Relaxed structures: Fm-3m Co2FeGa(111) on R-3m Ge4As2Te7(0001)

1 cell of Co2FeGa(111) on 1 of Ge4As2Te7(0001), with [1-10] along [1-210]; the film is strained by +3.6% and +3.6% in the plane and −4.0% along its normal. The learned potential PET-MAD placed the film on the substrate, for up to three pairs of terminations. DFT then relaxed up to 6 Å on each side of the interface, with the rest of the substrate held and the rest of the film rigid, and the same atoms of each slab alone.

The interface (2 As, 8 Co, 4 Fe, 4 Ga, 4 Ge and 7 Te atoms), relaxed in r2SCAN+rVV10:
29
Lattice="4.1423 0 0 -2.0711 3.5873 0 0 0 48" pbc="T T F"
Te 0.001 0.001 7.162
As 0.001 2.392 8.699
Te 2.075 1.198 10.535
Ge 0 0 12.199
Te 0 2.392 13.995
Ge 2.071 1.196 15.708
Te 0 0 17.469
Ge 0 2.392 19.229
Te 2.071 1.196 20.942
Ge 0 0 22.738
Te 0.001 2.431 24.44
As 2.015 0.905 26.07
Te -2.029 3.586 28.142
Co 0.031 2.327 29.202
Fe 2.103 1.135 30.002
Co 2.103 3.518 30.749
Ga 0.03 2.324 31.599
Co 2.1 1.129 32.363
Fe 2.097 3.521 33.19
Co 0.024 2.326 33.995
Ga 2.097 1.127 34.83
Co 2.097 3.518 35.613
Fe 0.026 2.322 36.397
Co 2.097 1.127 37.18
Ga 2.097 3.518 37.964
Co 0.026 2.322 38.747
Fe 2.097 1.127 39.53
Co 2.097 3.518 40.314
Ga 0.026 2.322 41.097

The strained slab of Fm-3m Co2FeGa(111) alone (8 Co, 4 Fe and 4 Ga atoms), relaxed in r2SCAN+rVV10:
16
Lattice="4.1423 0 0 -2.0711 3.5873 0 0 0 25.6" pbc="T T F"
Co -0.03 2.305 6.848
Fe 2.041 1.109 7.647
Co 2.041 3.501 8.205
Ga -0.029 2.304 9.194
Co 2.044 1.108 9.972
Fe 2.043 3.5 10.752
Co -0.03 2.305 11.575
Ga 2.045 1.107 12.408
Co 2.045 3.499 13.192
Fe -0.026 2.303 13.975
Co 2.045 1.107 14.758
Ga 2.045 3.499 15.542
Co -0.026 2.303 16.325
Fe 2.045 1.107 17.109
Co 2.045 3.499 17.892
Ga -0.026 2.303 18.675
